Relaxed surfaces of SrPd3Zn2 (P6/mmm)

Miller indices refer to the conventional cell with roughly a = 5.7 Å, c = 4.0 Å. A slab's termination, or an adsorbate's site, needn't be the most stable one. Unless it was free, the lattice is the bulk crystal's, which may come from another functional.

A (10-10) slab (9 Pd, 3 Sr and 6 Zn atoms), relaxed in r2SCAN with the first 6 atoms held:
18
Lattice="3.9377 0 0 0 5.6653 0 0 0 28.4834" pbc="T T F"
Zn 0 0 12.606
Pd 1.969 1.416 13.424
Pd 1.969 4.249 13.424
Zn 0 2.833 14.242
Sr 0 0 15.877
Pd 1.969 2.833 15.877
Zn 0 2.833 7.785
Pd 1.969 1.476 8.644
Pd 1.969 4.189 8.644
Zn 0 0 9.197
Pd 1.969 0 10.974
Sr 0 2.833 10.97
Zn 0 2.833 17.504
Pd 1.969 1.428 18.344
Pd 1.969 4.237 18.344
Zn 0 0 19.138
Pd 1.969 0 20.727
Sr 0 2.833 20.703

A (10-10) slab (18 Pd, 6 Sr and 12 Zn atoms), relaxed in r2SCAN:
36
Lattice="6.8993 0 0 2.4045 6.4668 0 0 0 30.1188" pbc="T T F"
Pd 8.085 3.248 7.875
Sr 4.664 3.239 8.105
Zn 2.139 1.428 9.317
Zn 7.158 5.032 9.382
Pd 4.483 0.91 10.234
Pd 6.885 2.533 10.219
Pd 2.431 3.917 10.21
Pd 4.805 5.575 10.235
Zn 9.287 6.457 10.648
Zn 4.665 3.243 11.229
Pd 5.87 1.517 12.613
Sr 2.245 1.56 12.564
Pd 3.425 4.947 12.607
Sr 7.05 4.903 12.675
Zn 4.619 3.208 14.129
Zn 0.035 0.025 14.369
Pd 4.729 5.602 15.045
Pd 4.613 0.808 15.059
Pd 6.901 2.482 15.074
Pd 2.365 4.042 15.059
Zn 2.291 1.592 15.75
Zn 7.011 4.875 15.99
Sr 4.58 3.181 17.444
Pd 3.355 0.1 17.506
Pd 1.306 3.136 17.512
Sr 0.081 0.057 17.555
Zn 6.965 4.84 18.89
Zn 2.343 1.626 19.471
Pd 4.743 0.707 19.884
Pd 6.825 2.508 19.884
Pd 2.299 4.167 19.909
Pd 4.745 5.55 19.9
Zn 4.472 3.051 20.736
Zn 0.187 0.188 20.802
Sr 6.966 4.845 22.014
Pd 3.545 4.836 22.244

A (20-21) slab (30 Pd, 10 Sr and 20 Zn atoms), relaxed in r2SCAN:
60
Lattice="9.7015 0 0 -3.3083 10.8368 0 0 0 25.8107" pbc="T T F"
Sr 6.291 10.801 7.912
Zn 1.589 9.403 8.345
Zn 3.176 3.9 8.373
Pd 0.882 3.062 8.837
Pd -0.815 8.798 8.835
Pd 6.503 0.542 8.871
Pd 5.553 3.106 8.895
Pd 4.639 5.943 8.893
Pd 4.01 8.602 8.856
Zn 8.022 2.6 9.02
Zn 6.432 7.743 9.029
Sr 1.362 6.352 9.614
Sr 3.299 0.996 9.827
Zn 6.464 4.95 10.319
Zn 4.678 10.307 10.564
Pd -0.096 1.446 10.814
Pd 3.955 4.17 10.844
Pd -2.586 9.579 10.797
Pd 2.266 9.57 10.815
Pd -0.864 4.162 10.867
Pd -1.709 6.899 10.86
Zn 1.54 3.411 11.214
Zn -0.155 8.86 11.224
Sr 4.681 7.316 11.79
Sr 6.45 2.015 11.851
Zn -0.091 5.898 12.549
Zn 1.538 0.46 12.552
Pd 3.147 2.433 12.92
Pd 2.314 5.149 12.905
Pd 7.164 5.149 12.905
Pd 1.48 7.865 12.891
Pd 0.66 10.567 12.905
Pd 5.51 10.567 12.905
Zn 4.718 4.4 13.262
Zn 3.09 9.837 13.258
Sr -0.054 2.982 14.021
Sr -1.823 8.282 13.959
Zn 4.783 1.437 14.587
Zn 3.087 6.887 14.596
Pd 5.491 6.135 14.944
Pd 2.361 0.728 14.995
Pd 7.213 0.719 15.014
Pd 6.336 3.399 14.95
Pd 0.673 6.128 14.966
Pd 4.723 8.852 14.997
Zn 6.342 10.828 15.247
Zn 7.865 5.348 15.492
Sr 1.328 9.301 15.984
Sr 3.265 3.946 16.197
Zn 7.897 2.555 16.782
Zn 6.307 7.698 16.791
Pd -0.012 4.355 16.918
Pd -0.926 7.191 16.915
Pd -1.876 9.756 16.94
Pd 5.442 1.499 16.976
Pd 0.617 1.696 16.955
Pd 3.746 7.235 16.973
Zn 1.451 6.398 17.437
Zn 3.038 0.894 17.465
Sr 4.73 10.333 17.899

A (11-21) slab (30 Pd, 10 Sr and 20 Zn atoms), relaxed in r2SCAN:
60
Lattice="6.8993 0 0 0.1571 13.7978 0 0 0 26.8974" pbc="T T F"
Pd 6.761 0.129 8.049
Zn 2.227 0.004 8.767
Sr 4.557 2.395 8.792
Zn 0.069 4.737 8.784
Zn 2.277 6.901 8.791
Sr 4.561 9.325 8.842
Zn 7.016 11.547 8.766
Pd 1.098 2.329 8.953
Pd 4.71 5.816 8.982
Pd 1.2 9.153 8.989
Pd 4.722 12.706 8.967
Pd 2.306 4.672 9.981
Pd 2.358 11.544 10.013
Pd 3.336 0.09 11.136
Sr 6.822 0.081 11.123
Pd 6.869 3.582 11.141
Pd 3.424 7.001 11.132
Pd 6.896 10.436 11.123
Zn 2.265 2.411 11.159
Zn 4.554 4.682 11.182
Sr 6.896 6.977 11.157
Zn 2.301 9.3 11.208
Zn 4.615 11.581 11.192
Pd 4.552 2.389 12.291
Pd 4.607 9.28 12.304
Zn 4.498 0.104 13.446
Pd 2.218 1.272 13.438
Zn 6.831 2.411 13.444
Sr 2.247 4.705 13.449
Pd 5.697 4.705 13.449
Sr 2.326 11.604 13.449
Pd 5.776 11.604 13.449
Zn 4.564 6.999 13.454
Pd 2.276 8.139 13.459
Zn 6.896 9.306 13.452
Pd 6.788 0.13 14.593
Pd 6.842 7.021 14.607
Zn 2.194 0.11 15.689
Sr 4.499 2.433 15.741
Zn 6.84 4.729 15.715
Zn 2.23 7 15.738
Zn 6.937 11.627 15.705
Pd 1.07 2.409 15.765
Pd 4.525 5.828 15.757
Pd 1.158 9.321 15.761
Sr 4.572 9.329 15.774
Pd 4.655 12.772 15.774
Pd 2.188 4.738 16.916
Pd 2.294 11.664 16.884
Pd 3.295 0.258 17.908
Pd 6.684 3.594 17.916
Pd 3.397 7.082 17.944
Pd 6.829 10.503 17.931
Sr 6.833 0.086 18.055
Zn 2.218 2.51 18.106
Zn 4.426 4.673 18.113
Sr 6.837 7.016 18.105
Zn 2.267 9.406 18.13
Zn 4.535 11.661 18.132
Pd 4.634 9.282 18.848

A (30-31) slab (42 Pd, 14 Sr and 28 Zn atoms), relaxed in r2SCAN:
84
Lattice="11.3305 0 0 2.8326 12.7915 0 0 0 25.9724" pbc="T T F"
Pd 2.831 1.882 7.875
Zn 2.838 7.854 8.445
Zn 8.494 7.873 8.426
Zn 5.66 12.145 8.422
Sr 5.561 3.484 8.524
Sr 11.431 3.478 8.525
Pd 4.3 9.98 8.621
Pd 7.021 9.984 8.627
Pd 9.971 9.96 8.609
Pd 12.689 9.952 8.608
Zn 11.333 12.122 8.563
Pd 2.839 5.496 9.252
Pd 8.5 5.527 9.258
Zn 2.803 11.616 9.774
Zn 8.522 11.613 9.782
Zn 8.497 3.035 9.921
Pd 1.422 0.897 10.016
Pd 4.239 0.897 10.016
Pd 7.114 0.939 10.011
Pd 9.878 0.939 10.014
Sr 11.325 7.342 9.974
Sr 5.671 7.353 9.972
Zn 2.832 3.038 10.05
Pd 2.828 9.103 10.748
Pd 8.504 9.091 10.744
Pd 7.067 4.498 11.447
Pd 9.932 4.499 11.447
Sr 5.658 10.923 11.442
Zn 5.659 2.373 11.543
Zn 11.337 2.371 11.546
Pd 1.398 4.524 11.486
Pd 4.273 4.523 11.484
Zn 2.84 6.647 11.486
Zn 8.493 6.635 11.511
Sr 11.331 10.909 11.466
Pd 2.826 12.679 12.183
Pd 8.494 12.685 12.183
Sr 2.833 1.755 12.986
Sr 8.498 1.755 12.986
Zn 5.687 6.041 12.96
Zn 11.314 6.029 12.971
Pd 12.745 8.134 12.984
Pd 4.249 8.151 12.986
Pd 7.084 8.167 12.988
Pd 9.914 8.151 12.986
Zn 2.811 10.26 13.012
Zn 8.514 10.272 13.001
Pd 5.672 3.622 13.79
Pd 11.334 3.616 13.789
Zn 5.658 1.138 14.427
Zn 11.337 1.137 14.429
Sr 2.84 5.378 14.531
Sr 8.497 5.392 14.507
Zn 5.658 9.654 14.486
Zn 11.336 9.666 14.461
Pd 4.225 11.778 14.488
Pd 7.099 11.777 14.486
Pd 9.896 11.802 14.526
Pd 12.762 11.803 14.525
Pd 5.67 7.198 15.225
Pd 11.325 7.21 15.228
Zn 2.833 0.472 15.922
Pd 1.426 2.612 15.957
Pd 4.244 2.612 15.957
Pd 7.118 2.57 15.958
Pd 9.882 2.571 15.961
Sr 2.827 8.948 16.001
Sr 8.504 8.959 15.999
Zn 8.499 0.475 16.051
Zn 5.695 4.685 16.199
Zn 11.307 4.688 16.19
Pd 5.659 10.805 16.72
Pd 11.329 10.774 16.715
Pd 1.477 6.317 17.345
Sr 0.104 0.026 17.448
Sr 5.564 0.032 17.447
Zn 8.495 4.179 17.41
Pd 4.198 6.321 17.352
Pd 7.139 6.349 17.364
Pd 9.857 6.341 17.363
Zn 5.66 8.447 17.527
Zn 11.334 8.428 17.546
Zn 2.838 4.156 17.55
Pd 2.834 1.628 18.098

A (10-11) slab (15 Pd, 5 Sr and 10 Zn atoms), relaxed in r2SCAN with the first 11 atoms held:
30
Lattice="5.6653 0 0 2.8326 6.291 0 0 0 29.7312" pbc="T T F"
Pd 1.416 1.784 12.818
Pd 4.249 1.784 12.818
Sr 5.665 4.929 12.818
Zn 2.833 3.654 13.842
Pd 2.833 6.162 14.354
Zn 5.665 2.379 14.866
Sr 2.833 1.103 15.889
Pd 4.249 4.249 15.889
Pd 7.082 4.249 15.889
Zn 2.833 6.119 16.913
Pd 5.665 2.336 17.425
Zn 5.665 5.176 7.723
Pd 2.833 1.369 8.402
Zn 2.833 3.851 8.573
Sr 5.665 2.369 9.611
Pd 4.267 5.577 9.769
Pd 7.064 5.577 9.769
Zn 2.833 1.156 10.838
Pd 2.833 3.687 11.25
Zn 2.833 6.198 11.784
Zn 5.665 4.845 17.961
Pd 1.413 0.427 18.966
Pd 4.252 0.427 18.966
Sr 2.833 3.556 18.962
Zn 5.665 2.338 19.954
Pd 5.665 4.882 20.542
Zn 2.833 1.089 21.037
Pd 1.438 2.974 21.864
Pd 4.227 2.974 21.864
Sr 2.833 5.969 21.928

A (21-31) slab (42 Pd, 14 Sr and 28 Zn atoms), relaxed in r2SCAN:
84
Lattice="9.7015 0 0 -3.0849 13.4494 0 0 0 27.1437" pbc="T T F"
Pd 6.369 11.086 7.898
Zn 6.535 6.393 8.048
Zn 4.916 13.126 7.988
Sr 4.602 3.646 8.586
Pd 4.195 6.975 8.64
Sr 3.199 10.368 8.585
Pd 0.695 0.239 8.736
Pd 5.71 0.291 8.676
Pd -0.832 7.018 8.798
Zn 3.155 0.716 9.016
Zn 1.651 7.449 8.989
Pd 1.6 2.698 9.491
Zn 0.052 4.807 9.531
Pd 0.115 9.443 9.489
Zn -1.44 11.499 9.516
Sr 8.088 2.033 10.203
Pd 7.291 5.29 10.187
Pd 2.45 5.358 10.225
Sr 6.539 8.794 10.19
Pd 0.913 12.094 10.254
Pd 5.717 12.076 10.268
Zn 4.872 5.991 10.813
Zn 3.312 12.735 10.853
Pd 4.741 1.254 11.04
Pd 3.227 7.975 11.02
Zn 3.152 3.216 11.398
Zn 1.637 9.943 11.392
Sr 1.544 0.407 11.866
Pd 0.732 3.839 11.875
Pd 5.602 3.784 11.856
Sr 0.004 7.149 11.86
Pd 4.06 10.524 11.896
Pd -0.796 10.564 11.888
Zn 8.004 4.371 12.457
Zn 6.472 11.105 12.49
Pd 6.458 6.365 12.739
Pd 4.932 13.104 12.76
Zn 6.392 1.626 13.011
Zn 4.854 8.353 12.996
Pd 3.968 2.224 13.572
Pd 8.819 2.224 13.572
Sr 3.201 5.592 13.559
Pd 2.425 8.949 13.572
Pd 7.276 8.949 13.572
Sr 1.65 12.306 13.584
Zn 1.544 2.822 14.133
Zn -0.003 9.544 14.148
Pd -0.081 4.794 14.384
Pd -1.608 11.533 14.405
Zn 9.633 0.078 14.687
Zn 8.08 6.793 14.654
Pd 0.791 7.373 15.247
Pd 7.204 0.609 15.268
Pd 2.333 0.664 15.288
Sr 6.392 4.042 15.278
Pd 5.647 7.334 15.256
Sr 4.847 10.749 15.284
Zn 4.783 1.232 15.745
Zn 3.214 7.955 15.751
Pd 3.195 3.195 16.104
Pd 1.624 9.923 16.124
Zn 1.538 5.162 16.291
Zn -0.021 11.906 16.331
Sr -0.153 2.415 16.94
Pd -0.866 5.822 16.876
Pd 3.938 5.804 16.89
Pd 2.401 12.539 16.919
Sr -1.688 9.104 16.954
Pd -2.44 12.608 16.956
Zn 6.291 6.399 17.628
Zn 4.799 13.09 17.613
Pd 6.336 1.75 17.653
Pd 4.736 8.455 17.654
Zn 4.781 3.732 18.128
Zn 3.199 10.448 18.155
Pd 5.682 10.88 18.346
Pd 7.24 4.21 18.408
Pd 2.225 4.157 18.467
Pd 0.656 10.923 18.504
Sr 3.334 0.802 18.558
Sr 1.652 7.53 18.559
Zn -1.684 11.504 19.096
Zn -0.065 4.772 19.156
Pd -1.518 6.811 19.246

A (21-30) slab (36 Pd, 12 Sr and 24 Zn atoms), relaxed in r2SCAN:
72
Lattice="7.8755 0 0 0 14.9889 0 0 0 26.5264" pbc="T T F"
Pd 1.966 12.763 7.951
Sr 0.007 5.459 8.06
Zn 0.006 1.995 8.33
Zn 3.932 2.222 8.501
Pd 2.023 0.535 8.792
Pd 1.685 8.132 8.768
Pd 6.193 8.118 8.762
Pd 5.857 0.59 8.897
Zn 3.993 13.909 8.927
Zn 7.829 13.996 8.881
Sr 0.01 10.719 9.483
Pd 1.835 3.176 9.582
Pd 6.047 3.219 9.559
Sr 3.876 10.633 9.603
Zn 3.937 7.37 9.814
Zn 3.937 4.332 10.434
Pd 5.922 13.311 10.444
Pd 1.944 5.909 10.499
Pd 5.932 5.914 10.508
Zn 0 7.549 10.521
Pd 1.967 13.335 10.515
Zn 0.002 4.311 10.978
Sr 0.003 1.023 11.401
Pd 2.137 8.577 11.416
Pd 5.735 8.581 11.404
Sr 3.929 1.109 11.474
Zn 0.002 12.812 12.028
Zn 3.945 12.828 12.029
Pd 2.098 3.761 12.315
Pd 5.779 3.764 12.307
Pd 5.911 11.219 12.329
Pd 1.968 11.222 12.369
Zn 0.001 9.58 12.521
Zn 3.941 9.669 12.82
Sr 3.937 6.415 13.039
Pd 1.973 13.934 13.26
Pd 5.911 13.903 13.266
Sr -0.001 6.433 13.487
Zn 0.003 3.178 13.706
Zn 3.938 3.267 14.006
Pd 1.973 1.628 14.197
Pd 5.906 1.626 14.158
Pd 1.842 9.084 14.219
Pd 6.036 9.087 14.211
Zn 0.007 0.02 14.497
Zn 3.939 0.036 14.498
Pd 1.797 4.267 15.122
Pd 6.075 4.27 15.11
Sr 7.867 11.739 15.052
Sr 3.941 11.825 15.126
Zn 3.94 8.537 15.548
Zn 3.938 5.298 16.005
Pd 1.994 6.933 16.019
Pd 5.882 6.939 16.027
Pd 5.904 14.502 16.011
Zn -0.001 8.516 16.093
Pd 1.984 14.526 16.082
Zn 0 5.478 16.713
Sr 7.813 2.214 16.923
Pd 5.773 9.671 16.944
Sr 3.948 2.129 17.043
Pd 2.109 9.628 16.967
Pd 1.919 12.258 17.63
Zn 3.891 13.84 17.646
Zn 0.056 13.927 17.599
Pd 5.961 12.312 17.735
Pd 2.255 4.73 17.764
Pd 5.623 4.716 17.758
Zn 7.87 10.625 18.025
Zn 3.944 10.853 18.197
Sr 3.945 7.388 18.466
Pd 5.904 0.085 18.575

A (11-20) slab (15 Pd, 5 Sr and 10 Zn atoms), relaxed in r2SCAN:
30
Lattice="3.9377 0 0 0 9.8125 0 0 0 29.5632" pbc="T T F"
Pd 1.969 7.541 7.918
Zn 0 6.471 9.05
Zn 0 3.34 9.171
Sr 0 9.745 9.152
Pd 1.969 4.906 9.316
Pd 1.969 2.378 10.446
Pd 1.969 7.369 10.571
Zn 0 1.626 11.917
Pd 1.969 9.809 11.94
Sr 0 4.901 11.978
Zn 0 8.179 11.987
Pd 1.969 2.439 13.349
Pd 1.969 7.353 13.373
Sr 0 0.015 14.782
Zn 0 3.256 14.782
Pd 1.969 4.891 14.782
Zn 0 6.535 14.782
Pd 1.969 2.439 16.214
Pd 1.969 7.353 16.19
Zn 0 1.626 17.646
Sr 0 4.901 17.585
Zn 0 8.179 17.576
Pd 1.969 9.809 17.623
Pd 1.969 7.369 18.992
Pd 1.969 2.378 19.117
Pd 1.969 4.906 20.247
Zn 0 3.34 20.392
Sr 0 9.745 20.412
Zn 0 6.471 20.513
Pd 1.969 7.541 21.645

A (10-10) slab (36 Pd, 12 Sr and 24 Zn atoms), relaxed in r2SCAN:
72
Lattice="6.8993 0 0 -2.0904 12.9336 0 0 0 30.1188" pbc="T T F"
Pd 3.665 9.965 7.828
Pd 1.307 12.674 7.825
Sr 6.73 0.058 7.88
Sr 0.319 9.654 7.904
Zn 2.406 1.661 9.224
Zn 4.639 8.034 9.228
Zn 0.084 4.855 9.486
Zn 2.489 11.323 9.573
Pd 4.603 0.823 10.191
Pd 0.13 2.365 10.168
Pd 0.022 7.345 10.171
Pd 2.449 8.889 10.197
Pd 4.824 10.462 10.199
Pd 0.148 12.166 10.196
Pd 2.334 3.955 10.264
Pd 4.731 5.739 10.265
Zn 2.337 6.425 10.741
Zn 4.721 3.277 10.784
Zn 4.761 12.898 11.038
Zn 0.206 9.738 11.073
Sr 2.351 1.639 12.552
Pd 5.764 1.654 12.596
Sr 0.094 4.855 12.642
Pd 3.52 4.869 12.581
Pd 1.314 8.015 12.595
Sr 4.686 8.05 12.552
Pd -0.978 11.331 12.644
Sr 2.49 11.325 12.732
Zn 4.633 3.249 14.219
Zn 0.136 9.652 14.19
Zn 0.008 0.035 14.27
Zn 2.435 6.461 14.282
Pd 4.6 0.833 15.063
Pd 0.016 2.446 15.057
Pd 2.365 4.042 15.059
Pd 4.715 5.637 15.062
Pd 0.131 7.251 15.055
Pd 2.436 8.909 15.055
Pd 4.77 10.509 15.059
Pd 0.204 12.108 15.064
Zn 2.295 1.623 15.837
Zn 4.723 8.049 15.849
Zn 0.098 4.834 15.9
Zn 2.504 11.365 15.929
Sr 0.15 9.692 17.387
Pd 3.416 0.069 17.524
Pd 1.211 3.214 17.538
Sr 4.637 3.228 17.477
Pd -1.033 6.429 17.523
Pd 3.618 9.686 17.475
Sr 0.044 0.033 17.567
Sr 2.38 6.445 17.567
Zn 2.434 11.279 19.046
Zn 4.779 8.119 19.081
Zn 0.01 4.806 19.335
Zn 2.393 1.659 19.378
Pd 4.709 0.738 19.948
Pd 0 2.344 19.854
Pd 2.397 4.128 19.855
Pd 0.127 7.261 19.928
Pd 2.492 8.852 19.923
Pd 4.715 10.555 19.92
Pd 0.191 12.128 19.922
Pd 4.6 5.719 19.95
Zn 0.152 9.695 20.546
Zn 4.647 3.229 20.632
Zn 0.091 0.049 20.891
Zn 2.325 6.423 20.894
Sr 4.899 8.025 22.238
Sr 2.321 11.363 22.215
Pd 1.333 8.343 22.294
Pd -1.025 11.052 22.291
